Relaxed surfaces of LaSr3O4 (I4/mmm)

Miller indices refer to the conventional cell with roughly a = 5.2 Å, c = 10.3 Å. A slab's termination, or an adsorbate's site, needn't be the most stable one. Unless it was free, the lattice is the bulk crystal's, which may come from another functional.

A (001) slab (3 La, 12 O and 9 Sr atoms), relaxed in r2SCAN with the first 8 atoms held:
24
Lattice="5.1503 0 0 0 5.1503 0 0 0 28.5779" pbc="T T F"
Sr 2.575 0 13.04
Sr 0 2.575 13.04
O 2.575 2.575 12.965
O 0 0 13.116
La 0 0 15.613
O 2.575 0 15.613
O 0 2.575 15.613
Sr 2.575 2.575 15.613
Sr 2.575 0 7.745
Sr 0 2.575 7.745
O 0 0 7.999
O 2.575 2.575 8.129
Sr 0 0 10.426
O 2.575 0 10.42
O 0 2.575 10.42
La 2.575 2.575 10.441
O 0 0 18.158
Sr 2.575 0 18.193
Sr 0 2.575 18.193
O 2.575 2.575 18.428
O 2.575 0 20.66
O 0 2.575 20.66
La 2.575 2.575 20.777
Sr 0 0 20.861

A (101) slab (6 La, 24 O and 18 Sr atoms), relaxed in r2SCAN:
48
Lattice="5.1503 0 0 0 11.507 0 0 0 29.4569" pbc="T T F"
Sr 2.575 1.653 7.624
O 0 1.671 8.077
Sr 0 3.997 8.52
Sr 2.575 9.298 8.664
O 2.575 3.683 9.108
O 0 9.595 9.253
O 2.575 0.164 9.919
La 0 0.253 9.86
La 2.575 5.753 10.168
O 0 5.696 10.313
O 2.575 8.023 11.144
Sr 0 8.107 11.112
Sr 2.575 2.356 11.245
O 0 2.25 11.409
Sr 2.575 10.381 12.294
O 2.575 4.662 12.406
Sr 0 4.569 12.464
O 0 10.327 12.528
Sr 0 1.146 13.588
O 2.575 1.237 13.585
Sr 2.575 6.927 13.565
O 0 6.989 13.648
O 2.575 9.236 14.626
La 0 9.21 14.66
O 0 3.414 14.831
La 2.575 3.44 14.797
O 2.575 5.662 15.809
Sr 0 5.723 15.892
O 0 11.413 15.872
Sr 2.575 11.504 15.869
O 2.575 2.323 16.929
Sr 2.575 8.081 16.993
O 0 7.988 17.051
Sr 0 2.269 17.163
O 2.575 10.4 18.048
Sr 0 10.294 18.212
Sr 2.575 4.543 18.345
O 0 4.628 18.313
O 2.575 6.954 19.144
La 0 6.897 19.289
O 0 0.979 19.538
La 2.575 0.89 19.597
O 2.575 3.055 20.204
O 0 8.967 20.349
Sr 0 3.353 20.793
Sr 2.575 8.653 20.937
O 2.575 10.979 21.38
Sr 0 10.997 21.833

A (105) slab (12 La, 48 O and 36 Sr atoms), relaxed in r2SCAN:
96
Lattice="5.1503 0 0 0 27.7314 0 0 0 27.1065" pbc="T T F"
Sr 2.575 1.829 7.189
O 0 1.744 7.886
Sr 0 7.711 8.036
Sr 2.575 21.641 8.123
O 2.575 7.838 8.634
O 0 21.623 8.634
La 2.575 13.626 8.706
La 0 27.46 8.69
O 2.575 27.652 8.842
O 0 13.583 8.979
Sr 0 19.277 8.986
Sr 2.575 5.514 9.083
O 0 5.725 9.397
O 2.575 19.561 9.378
Sr 0 11.317 9.53
Sr 2.575 25.256 9.622
Sr 0 3.264 9.844
O 2.575 11.607 9.814
O 0 25.268 9.929
Sr 2.575 17.226 10.099
O 2.575 3.355 10.411
La 2.575 8.986 10.521
O 0 17.307 10.536
La 0 22.851 10.502
O 2.575 22.881 10.517
O 0 9.025 10.622
O 2.575 14.692 10.798
O 0 0.828 11.004
Sr 0 14.817 11.027
Sr 2.575 0.933 11.065
Sr 0 6.642 11.602
Sr 2.575 20.529 11.603
O 2.575 6.677 11.708
O 0 20.543 11.784
Sr 2.575 12.41 12.124
Sr 0 26.232 12.133
O 2.575 26.278 12.145
O 0 12.469 12.288
O 0 4.258 12.626
La 2.575 4.284 12.572
O 2.575 18.121 12.594
La 0 18.197 12.637
O 2.575 9.971 12.921
Sr 0 10.011 13.047
O 0 23.83 12.974
Sr 2.575 23.847 13.033
Sr 0 1.877 13.431
O 2.575 1.903 13.523
O 0 15.78 13.583
Sr 2.575 15.807 13.676
Sr 2.575 7.673 14.059
Sr 0 21.569 14.073
O 2.575 21.586 14.133
O 0 7.712 14.186
La 0 13.4 14.534
O 2.575 13.426 14.48
La 2.575 27.218 14.469
O 0 27.295 14.512
O 2.575 5.215 14.819
Sr 0 5.274 14.982
O 0 19.137 14.962
Sr 2.575 19.183 14.974
O 2.575 24.872 15.323
O 0 11.006 15.399
Sr 2.575 11.042 15.504
Sr 0 24.886 15.503
Sr 0 16.751 16.041
Sr 2.575 2.867 16.08
O 2.575 16.856 16.103
O 0 2.992 16.308
O 2.575 8.658 16.484
O 2.575 0.377 16.57
La 0 8.698 16.585
O 0 22.534 16.589
La 2.575 22.564 16.604
O 0 14.329 16.695
Sr 0 0.458 17.007
O 2.575 20.148 17.177
O 0 6.077 17.292
Sr 2.575 14.42 17.262
Sr 0 20.159 17.484
Sr 2.575 6.367 17.577
O 2.575 11.959 17.71
O 0 25.855 17.728
Sr 0 12.17 18.023
O 2.575 4.101 18.127
Sr 2.575 26.138 18.121
O 0 17.763 18.265
La 0 4.058 18.401
La 2.575 17.955 18.416
O 0 9.846 18.473
O 2.575 23.792 18.472
Sr 0 23.774 18.983
Sr 2.575 9.973 19.071
O 2.575 15.94 19.22
Sr 0 15.854 19.917
